Relaxed point defects in PtSn2HfPb2O12 (P2/c)

Each is one defect in a periodic cell, named by the atoms that it adds and removes. Nearby atoms may have rearranged, and its site needn't be the most stable one. Unless it was free, the lattice is the bulk crystal's, which may come from another functional.

One interstitial Sn atom (Hf8O96Pb16Pt8Sn17, charge +4), loosely relaxed in r2SCAN:
145
Lattice="9.6699 -5.7851 -0.0147 9.6699 5.7851 -0.0147 -0.5813 0 15.9308" pbc="T T T"
O 13.349 -0.334 0.069
O 8.533 5.057 0.224
O 8.606 -0.779 0.42
O 3.828 -0.616 0.396
O 8.3 2.18 0.422
O 13.288 2.314 0.393
O 8.453 -3.658 0.536
O 13.191 -3.528 0.465
Pb 6.75 -1.744 1.239
Sn 9.576 -5.215 1.33
Sn 9.675 -2.288 1.349
Sn 9.629 1.03 1.324
Sn 14.493 0.994 1.271
Pb 7.178 3.844 1.337
Pb 12.09 3.871 1.331
Pb 12.67 -1.682 1.408
Sn 4.754 0.961 1.375
O 15.212 -0.774 2.142
O 10.797 -3.714 2.21
O 6.091 -3.561 2.235
O 10.673 -0.748 2.245
O 11 2.133 2.238
O 6.041 2.211 2.282
O 10.628 5.013 2.375
O 5.834 -0.445 2.506
O 8.373 -2.208 2.964
O 13.248 0.517 2.988
O 18.038 0.492 3.038
O 8.52 0.644 3.047
O 3.544 0.582 3.087
O 8.298 3.458 3.145
O 13.186 3.485 3.164
O 13.19 -2.335 3.281
Hf 11.876 -3.96 4.036
Hf 7.113 -3.9 4.005
Pt 14.376 -0.867 3.98
Pt 4.654 -0.849 4.039
Pt 9.562 -0.818 3.979
Hf 7.092 1.854 4.021
Hf 11.976 1.915 4.018
Pt 9.481 4.851 4.015
O 10.733 -2.271 4.769
O 5.959 -2.231 4.761
O 15.432 0.627 4.816
O 5.929 3.522 4.801
O 10.729 3.469 4.811
O 0.884 0.547 4.903
O 5.714 0.608 4.937
O 10.645 0.572 4.907
O 8.393 -0.498 5.547
O 13.321 -0.581 5.639
O 18.041 -0.552 5.61
O 12.915 -3.586 5.698
O 8.16 -3.519 5.66
O 3.534 -0.568 5.653
O 8.127 2.238 5.706
O 12.999 2.232 5.712
Sn 9.41 -4.808 6.628
Pb 7.008 -1.803 6.622
Pb 11.837 -1.82 6.603
Sn 9.431 0.99 6.623
Sn 14.289 0.982 6.63
Pb 6.997 3.94 6.637
Pb 11.821 3.945 6.642
Sn 4.565 0.978 6.66
O 5.853 -3.473 7.482
O 10.643 -3.472 7.475
O 5.792 2.311 7.513
O 10.656 2.302 7.499
O 0.806 -0.521 7.636
O 5.643 -0.522 7.643
O 10.477 -0.528 7.606
O 15.348 -0.51 7.622
O 3.398 0.528 8.299
O 8.242 0.524 8.253
O 13.084 0.522 8.252
O 17.92 0.542 8.26
O 8.139 -2.288 8.387
O 12.952 -2.291 8.39
O 8.118 3.486 8.416
O 12.969 3.483 8.41
Pb 6.947 -3.91 9.309
Pb 11.745 -3.916 9.285
Sn 4.484 -0.952 9.319
Sn 14.172 -0.954 9.27
Sn 9.332 -0.946 9.288
Pb 6.916 1.84 9.293
Pb 11.776 1.846 9.289
Sn 9.325 4.837 9.288
O 5.827 -2.177 10.209
O 10.639 -2.187 10.203
O 15.166 0.624 10.226
O 5.803 3.583 10.193
O 10.636 3.585 10.174
O 10.319 -5.162 10.265
O 5.469 0.613 10.293
O 10.326 0.621 10.262
O 8.167 -0.557 11.014
O 13.024 -0.561 11.017
O 17.854 -0.557 11.02
O 8.033 -3.476 11.14
O 12.84 -3.484 11.124
O 3.327 -0.564 11.058
O 8.017 2.289 11.105
O 12.869 2.301 11.101
Pt 9.256 -4.885 11.934
Hf 11.703 -1.864 11.894
Hf 6.832 -1.841 11.922
Pt 4.39 0.91 11.946
Pt 9.236 0.905 11.91
Pt 14.1 0.915 11.886
Hf 6.858 3.911 11.882
Hf 11.661 3.9 11.878
O 5.61 -3.452 12.718
O 5.562 2.342 12.744
O 10.42 2.319 12.746
O 10.411 -3.447 12.779
O 0.692 -0.552 12.84
O 10.364 -0.526 12.817
O 15.225 -0.517 12.794
O 5.492 -0.534 12.86
O 8.235 -5.179 13.629
O 8.104 0.601 13.557
O 13.049 0.655 13.562
O 7.84 -2.198 13.709
O 12.596 -2.153 13.716
O 3.397 0.727 13.696
O 7.803 3.559 13.652
O 12.618 3.625 13.663
Sn 14.056 -0.942 14.449
Pb 6.73 -3.991 14.466
Sn 4.278 -0.936 14.524
Sn 9.183 -0.897 14.455
Pb 6.631 1.834 14.517
Pb 11.555 1.838 14.521
Sn 9.198 4.736 14.493
Pb 11.481 -3.932 14.555
O 5.465 -2.388 15.345
O 5.416 3.443 15.483
O 10.338 3.417 15.498
O 10.327 -2.203 15.64
O 0.578 0.43 15.635
O 15.135 0.508 15.588
O 10.127 0.562 15.574
O 5.458 0.396 15.714

One interstitial Sn atom (Hf8O96Pb16Pt8Sn17, charge +2), loosely relaxed in r2SCAN:
145
Lattice="9.6699 -5.7851 -0.0147 9.6699 5.7851 -0.0147 -0.5813 0 15.9308" pbc="T T T"
O 13.433 -0.234 -0.004
O 8.532 5.071 0.228
O 13.234 -3.584 0.353
O 8.607 -0.77 0.413
O 3.823 -0.624 0.368
O 8.313 2.204 0.419
O 13.304 2.359 0.421
O 8.452 -3.625 0.554
Pb 6.778 -1.762 1.24
Sn 9.562 -5.184 1.331
Sn 9.75 -2.26 1.335
Sn 4.745 0.954 1.344
Sn 9.604 1.029 1.345
Sn 14.497 0.991 1.26
Pb 7.173 3.866 1.339
Pb 12.085 3.888 1.327
Pb 12.663 -1.688 1.402
O 10.782 -3.732 2.229
O 6.091 -3.551 2.228
O 15.277 -0.721 2.179
O 10.975 2.158 2.241
O 10.543 -0.657 2.309
O 6.037 2.215 2.255
O 10.598 5.011 2.349
O 5.806 -0.453 2.47
O 8.379 -2.193 2.955
O 18.037 0.511 3.049
O 13.291 0.579 3.035
O 3.529 0.566 3.066
O 8.444 0.668 3.074
O 8.288 3.479 3.158
O 13.174 3.497 3.17
O 13.291 -2.418 3.41
Hf 7.12 -3.876 3.995
Hf 11.948 -3.87 4.01
Pt 14.393 -0.861 4.005
Pt 4.65 -0.841 4.025
Pt 9.489 -0.784 4
Hf 7.061 1.904 4.018
Hf 11.986 1.905 3.997
Pt 9.494 4.872 4.015
O 5.968 -2.211 4.752
O 10.71 -2.235 4.76
O 15.441 0.672 4.83
O 5.929 3.537 4.834
O 10.729 3.485 4.806
O 0.921 0.568 4.893
O 5.702 0.632 4.923
O 10.601 0.608 4.909
O 18.073 -0.558 5.627
O 8.388 -0.519 5.645
O 8.159 -3.521 5.661
O 3.58 -0.594 5.676
O 13.321 -0.579 5.654
O 8.113 2.237 5.716
O 12.978 2.229 5.715
O 12.864 -3.622 5.78
Sn 9.442 -4.799 6.602
Pb 6.994 -1.805 6.628
Pb 11.82 -1.812 6.595
Sn 9.422 1.001 6.635
Sn 14.294 0.996 6.614
Pb 7.012 3.955 6.648
Pb 11.817 3.953 6.618
Sn 4.57 0.979 6.665
O 5.844 -3.459 7.485
O 10.618 -3.443 7.496
O 5.795 2.321 7.517
O 10.64 2.323 7.505
O 0.832 -0.504 7.64
O 10.497 -0.5 7.629
O 15.359 -0.494 7.616
O 5.656 -0.504 7.659
O 13.098 0.541 8.246
O 17.935 0.54 8.236
O 3.403 0.536 8.31
O 8.255 0.54 8.279
O 8.136 -2.277 8.398
O 12.95 -2.275 8.383
O 8.128 3.493 8.423
O 12.961 3.494 8.392
Pb 6.968 -3.919 9.293
Pb 11.751 -3.902 9.281
Sn 4.476 -0.951 9.313
Sn 9.338 -0.942 9.296
Sn 14.175 -0.947 9.256
Pb 6.919 1.845 9.298
Pb 11.777 1.856 9.278
Sn 9.34 4.844 9.283
O 5.82 -2.186 10.179
O 10.648 -2.179 10.201
O 15.188 0.621 10.195
O 5.806 3.589 10.184
O 10.642 3.59 10.178
O 10.325 -5.154 10.251
O 5.483 0.609 10.281
O 10.338 0.626 10.262
O 3.323 -0.568 11.048
O 13.025 -0.552 10.991
O 17.854 -0.554 11.004
O 8.167 -0.547 11.011
O 8.045 -3.471 11.121
O 12.852 -3.477 11.108
O 8.031 2.306 11.1
O 12.882 2.315 11.074
Pt 9.263 -4.885 11.92
Hf 11.716 -1.857 11.902
Hf 6.816 -1.841 11.892
Pt 4.393 0.905 11.927
Pt 9.248 0.917 11.905
Pt 14.111 0.926 11.851
Hf 6.859 3.914 11.88
Hf 11.661 3.886 11.899
O 10.433 -3.453 12.749
O 5.623 -3.448 12.687
O 5.573 2.339 12.726
O 0.688 -0.557 12.831
O 5.49 -0.538 12.838
O 10.364 -0.522 12.804
O 15.227 -0.513 12.766
O 10.448 2.306 12.755
O 13.073 0.685 13.51
O 8.238 -5.177 13.613
O 8.116 0.636 13.559
O 3.357 0.681 13.633
O 7.812 3.57 13.645
O 7.816 -2.184 13.664
O 12.631 -2.137 13.687
O 12.635 3.598 13.658
Sn 9.163 -0.888 14.433
Sn 14.069 -0.901 14.445
Pb 6.746 -3.961 14.455
Pb 11.482 -3.938 14.541
Sn 4.275 -0.935 14.512
Pb 6.625 1.857 14.518
Sn 9.201 4.745 14.503
Pb 11.584 1.795 14.56
O 5.481 -2.363 15.324
O 10.223 -2.265 15.497
O 10.349 3.408 15.476
O 5.447 3.479 15.464
O 0.569 0.417 15.635
O 10.132 0.537 15.598
O 15.198 0.548 15.571
O 5.456 0.412 15.673

One interstitial Sn atom (Hf8O96Pb16Pt8Sn17, charge +3, atomic moments summing to 0.9 μB), loosely relaxed in r2SCAN:
145
Lattice="9.6699 -5.7851 -0.0147 9.6699 5.7851 -0.0147 -0.5813 0 15.9308" pbc="T T T"
O 13.379 -0.272 0.021
O 8.527 5.073 0.218
O 13.21 -3.569 0.409
O 8.605 -0.766 0.409
O 3.838 -0.625 0.381
O 8.304 2.195 0.422
O 13.292 2.345 0.402
O 8.47 -3.624 0.54
Pb 6.772 -1.755 1.236
Sn 9.565 -5.195 1.329
Sn 9.721 -2.262 1.339
Sn 9.623 1.032 1.327
Sn 14.487 1.001 1.266
Pb 7.176 3.859 1.334
Pb 12.084 3.892 1.322
Pb 12.711 -1.693 1.401
Sn 4.757 0.954 1.357
O 15.206 -0.768 2.143
O 10.783 -3.722 2.216
O 6.092 -3.56 2.233
O 10.991 2.154 2.232
O 10.625 -0.694 2.278
O 6.04 2.215 2.269
O 10.607 5.011 2.362
O 5.825 -0.451 2.488
O 8.385 -2.203 2.955
O 18.029 0.498 3.038
O 13.275 0.563 3.023
O 3.539 0.578 3.077
O 8.491 0.661 3.054
O 8.289 3.473 3.148
O 13.178 3.5 3.16
O 13.235 -2.366 3.361
Hf 7.117 -3.883 4.002
Hf 11.9 -3.923 4.021
Pt 14.385 -0.859 3.995
Pt 4.653 -0.842 4.029
Pt 9.534 -0.798 3.982
Hf 7.08 1.874 4.016
Hf 11.979 1.921 4.001
Pt 9.481 4.864 4.012
O 10.718 -2.255 4.765
O 5.964 -2.219 4.756
O 15.443 0.652 4.822
O 5.931 3.529 4.81
O 10.725 3.482 4.807
O 0.895 0.561 4.896
O 5.712 0.617 4.93
O 10.633 0.588 4.906
O 8.389 -0.497 5.582
O 18.051 -0.547 5.615
O 12.891 -3.6 5.73
O 8.161 -3.512 5.662
O 3.554 -0.576 5.66
O 13.346 -0.589 5.662
O 8.122 2.245 5.707
O 12.989 2.233 5.709
Sn 9.421 -4.799 6.616
Pb 7.007 -1.794 6.623
Pb 11.827 -1.811 6.593
Sn 9.429 1.001 6.622
Sn 14.296 0.997 6.621
Pb 7.002 3.951 6.637
Pb 11.817 3.954 6.628
Sn 4.567 0.982 6.659
O 5.851 -3.457 7.48
O 10.632 -3.455 7.483
O 5.791 2.321 7.511
O 10.648 2.318 7.498
O 0.814 -0.511 7.635
O 5.65 -0.508 7.648
O 10.487 -0.509 7.611
O 15.364 -0.491 7.624
O 13.093 0.537 8.246
O 17.926 0.549 8.25
O 3.397 0.534 8.299
O 8.249 0.536 8.26
O 8.139 -2.277 8.391
O 12.95 -2.277 8.382
O 8.119 3.495 8.417
O 12.967 3.492 8.398
Pb 6.956 -3.907 9.3
Pb 11.749 -3.904 9.281
Sn 4.481 -0.948 9.314
Sn 9.338 -0.939 9.287
Sn 14.175 -0.946 9.259
Pb 6.916 1.845 9.29
Pb 11.777 1.856 9.279
Sn 9.328 4.845 9.284
O 5.825 -2.176 10.195
O 10.647 -2.178 10.198
O 15.179 0.628 10.21
O 5.803 3.589 10.186
O 10.639 3.594 10.171
O 10.314 -5.15 10.251
O 5.468 0.619 10.28
O 10.333 0.63 10.257
O 13.03 -0.552 11.003
O 17.856 -0.553 11.017
O 8.169 -0.545 11.006
O 8.04 -3.467 11.131
O 12.848 -3.476 11.115
O 3.325 -0.561 11.053
O 8.023 2.3 11.097
O 12.877 2.311 11.084
Pt 9.263 -4.877 11.925
Hf 11.713 -1.856 11.895
Hf 6.831 -1.836 11.907
Pt 4.394 0.912 11.936
Pt 9.242 0.916 11.904
Pt 14.109 0.927 11.868
Hf 6.858 3.914 11.877
Hf 11.663 3.895 11.884
O 5.619 -3.445 12.702
O 5.573 2.343 12.732
O 10.433 2.32 12.745
O 10.427 -3.443 12.756
O 0.697 -0.546 12.833
O 5.492 -0.535 12.842
O 10.366 -0.518 12.806
O 15.238 -0.5 12.784
O 8.106 0.617 13.548
O 13.068 0.683 13.536
O 8.275 -5.141 13.644
O 7.808 3.578 13.645
O 7.83 -2.186 13.684
O 12.617 -2.138 13.698
O 3.407 0.73 13.681
O 12.625 3.626 13.658
Sn 9.175 -0.893 14.441
Sn 14.063 -0.913 14.444
Pb 6.739 -3.978 14.458
Pb 11.478 -3.935 14.544
Sn 4.286 -0.933 14.515
Pb 6.634 1.848 14.517
Pb 11.568 1.826 14.534
Sn 9.203 4.748 14.495
O 5.473 -2.38 15.335
O 10.339 3.416 15.486
O 5.427 3.462 15.469
O 10.276 -2.235 15.567
O 15.167 0.528 15.588
O 10.121 0.563 15.569
O 0.586 0.415 15.65
O 5.47 0.399 15.696

O in place of one Hf atom (Hf7O97Pb16Pt8Sn16, charge -2), loosely relaxed in r2SCAN:
144
Lattice="9.6699 -5.7851 -0.0147 9.6699 5.7851 -0.0147 -0.5813 0 15.9308" pbc="T T T"
O 3.687 -0.488 0.175
O 8.561 -0.493 0.282
O 13.408 -0.457 0.253
O 18.165 -0.523 0.298
O 8.433 2.325 0.394
O 8.429 -3.496 0.453
O 13.214 -3.501 0.483
O 13.294 2.377 0.454
Pb 7.238 -1.84 1.297
Sn 9.637 1.015 1.325
Sn 14.487 1.002 1.297
Pb 7.174 3.899 1.316
Sn 9.528 -4.882 1.427
Pb 12.185 -1.782 1.441
Sn 4.735 0.918 1.362
Pb 12.151 4.078 1.452
O 6.138 -3.582 2.23
O 5.766 -0.67 2.248
O 6.093 2.155 2.196
O 10.991 2.218 2.208
O 10.576 -0.575 2.277
O 15.521 -0.532 2.286
O 10.484 5.098 2.315
O 10.705 -3.329 2.371
O 3.503 0.219 2.854
O 8.439 0.645 3.037
O 13.295 0.555 2.99
O 8.243 -2.257 3.128
O 13.383 -2.235 3.079
O 8.255 3.497 3.105
O 18.149 0.601 3.194
O 13.23 3.372 3.186
O 11.055 -3.495 3.722
Pt 4.698 -0.939 3.933
Pt 9.444 -0.864 3.903
Pt 14.415 -0.826 3.927
Hf 7.093 -3.869 4.019
Hf 11.953 1.816 3.956
Hf 7.073 1.92 3.97
Pt 9.507 4.825 4.042
O 10.428 -2.391 4.693
O 10.642 3.336 4.743
O 5.96 -2.278 4.829
O 10.59 0.524 4.818
O 5.73 0.594 4.785
O 5.937 3.544 4.773
O 15.441 0.652 4.918
O 1.038 0.142 5.179
O 13.238 -0.57 5.542
O 8.381 -0.589 5.587
O 13.016 -3.586 5.667
O 3.794 -0.791 5.708
O 8.101 2.165 5.711
O 12.898 2.186 5.704
O 8.42 5.089 5.711
O 8.137 -3.624 5.753
Pb 11.94 -2.032 6.469
Sn 4.578 0.946 6.547
Pb 11.725 4.057 6.479
Sn 9.453 -4.898 6.624
Pb 7 -1.858 6.636
Sn 9.471 0.925 6.553
Sn 14.233 0.972 6.601
Pb 6.961 3.895 6.637
O 10.629 2.306 7.447
O 5.784 -3.487 7.54
O 10.622 -3.505 7.495
O 10.534 -0.643 7.487
O 5.818 2.26 7.514
O 15.282 -0.553 7.609
O 5.727 -0.478 7.669
O 0.85 -0.521 7.811
O 3.454 0.55 8.279
O 8.341 0.53 8.255
O 17.908 0.518 8.29
O 13.095 0.554 8.288
O 12.908 3.55 8.338
O 8.124 -2.283 8.436
O 12.922 -2.282 8.436
O 8.101 3.487 8.448
Sn 9.415 -0.958 9.236
Pb 11.768 1.923 9.241
Pb 11.76 -3.958 9.28
Pb 6.935 -3.93 9.318
Sn 4.49 -0.96 9.267
Sn 14.147 -0.962 9.295
Pb 6.95 1.806 9.295
Sn 9.296 4.826 9.354
O 5.81 -2.195 10.208
O 10.645 -2.223 10.209
O 10.384 0.601 10.245
O 5.814 3.578 10.206
O 10.611 3.566 10.238
O 0.65 0.606 10.328
O 5.51 0.576 10.283
O 15.164 0.596 10.261
O 3.324 -0.583 11.024
O 8.208 -0.584 10.99
O 13.005 -0.592 11.048
O 8.035 -3.502 11.145
O 12.855 -3.512 11.109
O 17.829 -0.581 11.07
O 8.041 2.27 11.118
O 12.863 2.303 11.091
Hf 6.864 -1.86 11.919
Hf 11.675 -1.907 11.934
Pt 4.405 0.877 11.926
Pt 9.277 0.868 11.918
Pt 14.077 0.895 11.918
Hf 6.818 3.878 11.94
Hf 11.66 3.901 11.937
Pt 9.252 -4.906 11.978
O 5.635 -3.478 12.732
O 5.618 2.283 12.745
O 10.455 -3.5 12.799
O 5.508 -0.569 12.829
O 10.344 -0.595 12.836
O 15.166 -0.568 12.818
O 10.472 2.286 12.769
O 0.665 -0.574 12.908
O 8.187 -5.17 13.648
O 3.317 0.632 13.588
O 8.171 0.589 13.567
O 12.996 0.65 13.59
O 12.709 3.586 13.635
O 7.864 -2.181 13.67
O 12.675 -2.195 13.674
O 7.844 3.594 13.683
Pb 6.731 -3.915 14.549
Sn 4.336 -0.931 14.544
Sn 13.986 -0.92 14.541
Pb 11.54 -3.927 14.629
Sn 9.196 -0.942 14.591
Pb 6.719 1.834 14.557
Pb 11.573 1.921 14.615
Sn 9.156 4.833 14.635
O 5.545 -2.278 15.428
O 5.502 3.496 15.431
O 10.408 -2.238 15.546
O 10.415 3.565 15.528
O 5.38 0.547 15.599
O 10.215 0.592 15.581
O 15.072 0.562 15.558
O 0.505 0.583 15.721

O in place of one Hf atom (Hf7O97Pb16Pt8Sn16, charge -1, atomic moments summing to 0.9 μB), loosely relaxed in r2SCAN:
144
Lattice="9.6699 -5.7851 -0.0147 9.6699 5.7851 -0.0147 -0.5813 0 15.9308" pbc="T T T"
O 3.698 -0.497 0.182
O 8.574 -0.501 0.291
O 13.435 -0.486 0.28
O 18.17 -0.53 0.295
O 8.423 2.313 0.401
O 8.437 -3.493 0.467
O 13.192 -3.496 0.503
O 13.284 2.359 0.453
Pb 7.236 -1.838 1.299
Sn 9.643 1.014 1.314
Sn 14.487 1.006 1.305
Pb 7.185 3.897 1.319
Sn 9.527 -4.89 1.415
Pb 12.138 -1.765 1.363
Sn 4.741 0.916 1.356
Pb 12.143 4.074 1.437
O 6.132 -3.576 2.239
O 6.064 2.183 2.212
O 10.975 2.226 2.214
O 5.785 -0.652 2.264
O 10.609 -0.566 2.283
O 15.515 -0.536 2.316
O 10.502 5.122 2.329
O 10.739 -3.321 2.393
O 3.51 0.244 2.857
O 13.279 0.545 2.991
O 8.444 0.632 3.033
O 8.255 -2.265 3.127
O 13.37 -2.234 3.089
O 8.252 3.497 3.117
O 18.147 0.611 3.176
O 13.224 3.383 3.173
O 11.166 -3.416 3.707
Pt 4.689 -0.929 3.928
Pt 9.464 -0.871 3.894
Pt 14.386 -0.848 3.926
Hf 7.086 -3.866 4.021
Hf 11.946 1.831 3.955
Hf 7.076 1.905 3.972
Pt 9.504 4.846 4.039
O 10.479 -2.379 4.677
O 5.949 -2.281 4.831
O 10.589 0.533 4.813
O 5.716 0.599 4.796
O 10.66 3.373 4.755
O 5.913 3.525 4.777
O 15.42 0.617 4.888
O 1 0.211 5.135
O 13.232 -0.581 5.55
O 8.382 -0.586 5.564
O 8.138 -3.611 5.744
O 12.976 -3.566 5.691
O 3.747 -0.747 5.68
O 8.105 2.173 5.701
O 12.914 2.184 5.695
O 8.4 5.112 5.695
Pb 11.941 -2.02 6.547
Sn 9.468 0.926 6.549
Pb 11.746 4.034 6.504
Sn 9.445 -4.886 6.628
Pb 6.998 -1.849 6.635
Sn 4.567 0.959 6.551
Sn 14.234 0.965 6.606
Pb 6.967 3.896 6.635
O 10.641 2.286 7.449
O 5.793 -3.497 7.525
O 10.616 -3.51 7.52
O 10.528 -0.651 7.487
O 5.816 2.262 7.503
O 15.283 -0.557 7.605
O 5.709 -0.482 7.656
O 0.835 -0.54 7.774
O 8.336 0.518 8.244
O 3.437 0.535 8.271
O 13.086 0.533 8.28
O 17.908 0.512 8.288
O 12.923 3.528 8.348
O 8.121 -2.287 8.426
O 8.108 3.475 8.44
O 12.941 -2.301 8.465
Sn 9.401 -0.966 9.243
Pb 11.763 -3.967 9.299
Pb 6.934 -3.932 9.313
Sn 4.49 -0.962 9.27
Sn 14.155 -0.96 9.303
Pb 6.95 1.808 9.288
Pb 11.771 1.906 9.251
Sn 9.3 4.816 9.344
O 5.812 -2.196 10.202
O 10.646 -2.222 10.213
O 10.374 0.595 10.242
O 5.82 3.58 10.206
O 10.621 3.564 10.227
O 0.652 0.594 10.326
O 5.502 0.586 10.274
O 15.158 0.606 10.26
O 3.326 -0.578 11.024
O 8.2 -0.583 10.994
O 8.037 -3.505 11.14
O 12.857 -3.511 11.121
O 13.006 -0.588 11.051
O 17.831 -0.581 11.06
O 8.04 2.269 11.115
O 12.864 2.298 11.1
Hf 6.86 -1.868 11.915
Hf 11.676 -1.901 11.938
Pt 4.409 0.878 11.928
Pt 9.273 0.867 11.917
Pt 14.08 0.893 11.925
Hf 6.824 3.879 11.936
Hf 11.662 3.901 11.93
Pt 9.252 -4.911 11.973
O 5.635 -3.48 12.739
O 5.617 2.287 12.748
O 10.455 -3.502 12.793
O 5.514 -0.567 12.83
O 10.343 -0.592 12.837
O 15.175 -0.566 12.823
O 10.469 2.288 12.764
O 0.666 -0.573 12.906
O 8.19 -5.167 13.647
O 3.328 0.629 13.593
O 8.179 0.605 13.575
O 13.003 0.645 13.601
O 12.705 3.587 13.636
O 7.858 -2.183 13.671
O 12.672 -2.192 13.686
O 7.84 3.594 13.684
Sn 4.343 -0.939 14.542
Sn 14.001 -0.924 14.54
Pb 6.733 -3.918 14.556
Pb 11.544 -3.939 14.613
Sn 9.185 -0.938 14.578
Pb 6.715 1.837 14.557
Pb 11.571 1.918 14.605
Sn 9.157 4.828 14.625
O 5.546 -2.285 15.436
O 5.498 3.491 15.449
O 10.379 -2.263 15.522
O 10.402 3.551 15.525
O 5.384 0.544 15.603
O 10.238 0.566 15.59
O 15.076 0.557 15.575
O 0.515 0.573 15.724

O in place of one Pb atom (Hf8O97Pb15Pt8Sn16, charge -2), loosely relaxed in r2SCAN:
144
Lattice="9.6699 -5.7851 -0.0147 9.6699 5.7851 -0.0147 -0.5813 0 15.9308" pbc="T T T"
O 13.263 -0.209 0.043
O 18.206 -0.565 0.252
O 3.745 -0.526 0.334
O 8.339 -3.527 0.447
O 8.643 -0.604 0.409
O 13.335 -3.421 0.485
O 8.379 2.276 0.461
O 13.295 2.438 0.462
Sn 9.572 -4.861 1.294
Pb 7.194 -1.867 1.329
Sn 4.779 0.991 1.313
Sn 9.642 0.957 1.293
Sn 14.408 0.953 1.255
Pb 7.2 3.942 1.328
Pb 12.033 3.982 1.314
O 12.052 -1.504 2.11
O 6.077 -3.6 2.229
O 15.308 -0.674 2.192
O 10.947 2.157 2.216
O 5.806 -0.554 2.342
O 6.108 2.206 2.255
O 10.491 5.071 2.265
O 10.746 -3.735 2.356
O 10.997 -0.573 2.6
O 18.019 0.503 3.042
O 8.557 0.576 3.046
O 3.599 0.623 3.073
O 13.384 0.739 3.102
O 8.313 -2.287 3.167
O 12.874 -2.039 3.151
O 8.285 3.477 3.155
O 13.091 3.551 3.161
Hf 7.112 -3.888 3.945
Hf 11.816 -3.933 3.9
Pt 14.333 -0.816 3.933
Hf 7.125 1.827 3.945
Pt 9.579 -0.914 4
Pt 4.666 -0.85 3.971
Hf 11.943 1.892 3.961
Pt 9.481 4.877 3.971
O 5.861 3.482 4.745
O 5.866 -2.288 4.779
O 10.705 3.476 4.787
O 10.682 -2.346 4.86
O 0.916 0.533 4.906
O 5.759 0.589 4.887
O 10.629 0.561 4.93
O 15.495 0.551 4.884
O 3.572 -0.592 5.632
O 8.35 -0.55 5.561
O 13.264 -0.56 5.609
O 8.11 -3.588 5.703
O 12.951 -3.56 5.654
O 8.11 2.207 5.687
O 12.954 2.219 5.706
O 8.446 5.149 5.665
Sn 9.42 -4.838 6.612
Pb 11.857 -1.867 6.594
Pb 6.968 -1.845 6.587
Sn 4.566 0.97 6.597
Sn 9.417 0.952 6.598
Sn 14.276 0.966 6.594
Pb 6.952 3.919 6.564
Pb 11.808 3.937 6.589
O 5.815 -3.497 7.504
O 10.649 -3.515 7.493
O 5.803 2.276 7.498
O 10.63 2.283 7.494
O 10.469 -0.564 7.598
O 15.313 -0.552 7.601
O 5.632 -0.536 7.625
O 0.82 -0.541 7.659
O 13.079 0.523 8.242
O 3.408 0.533 8.269
O 8.245 0.528 8.256
O 17.917 0.529 8.254
O 8.116 -2.281 8.382
O 12.962 -2.306 8.388
O 8.093 3.497 8.387
O 12.94 3.499 8.388
Pb 6.956 -3.916 9.316
Pb 11.755 -3.941 9.301
Sn 4.47 -0.95 9.31
Sn 9.326 -0.953 9.292
Sn 14.158 -0.959 9.281
Pb 6.928 1.853 9.314
Pb 11.764 1.85 9.29
Sn 9.306 4.817 9.304
O 10.295 -5.171 10.242
O 5.809 -2.19 10.19
O 10.648 -2.194 10.175
O 15.175 0.606 10.198
O 5.811 3.584 10.198
O 10.633 3.576 10.197
O 5.464 0.607 10.273
O 10.31 0.618 10.252
O 3.293 -0.589 11.045
O 8.144 -0.569 11.001
O 12.993 -0.589 10.991
O 17.813 -0.578 11.015
O 8.053 -3.475 11.123
O 12.874 -3.494 11.085
O 8.034 2.285 11.12
O 12.885 2.29 11.071
Pt 9.259 -4.907 11.935
Hf 6.808 -1.853 11.942
Pt 9.241 0.864 11.941
Pt 14.095 0.877 11.873
Hf 6.81 3.902 11.948
Hf 11.649 -1.929 11.952
Pt 4.374 0.878 11.952
Hf 11.643 3.841 11.962
O 5.629 -3.5 12.705
O 10.51 -3.531 12.747
O 5.616 2.28 12.74
O 0.641 -0.619 12.819
O 5.452 -0.581 12.837
O 10.316 -0.6 12.816
O 15.168 -0.569 12.81
O 10.492 2.234 12.778
O 13.026 0.634 13.493
O 8.199 -5.17 13.609
O 12.713 -2.175 13.628
O 8.108 0.53 13.568
O 3.303 0.661 13.646
O 7.795 -2.196 13.658
O 7.861 3.57 13.653
O 12.681 3.572 13.673
Pb 6.714 -3.928 14.535
Sn 9.183 -1.009 14.585
Sn 4.289 -0.922 14.58
Sn 13.953 -0.912 14.583
Pb 11.638 1.761 14.637
Pb 6.719 1.852 14.559
Sn 9.184 4.819 14.563
Pb 11.559 -3.779 14.751
O 5.526 -2.267 15.434
O 5.548 3.526 15.429
O 10.377 3.464 15.443
O 10.258 -2.345 15.472
O 10.083 0.63 15.512
O 0.571 0.479 15.643
O 5.443 0.502 15.617
O 15.113 0.549 15.572
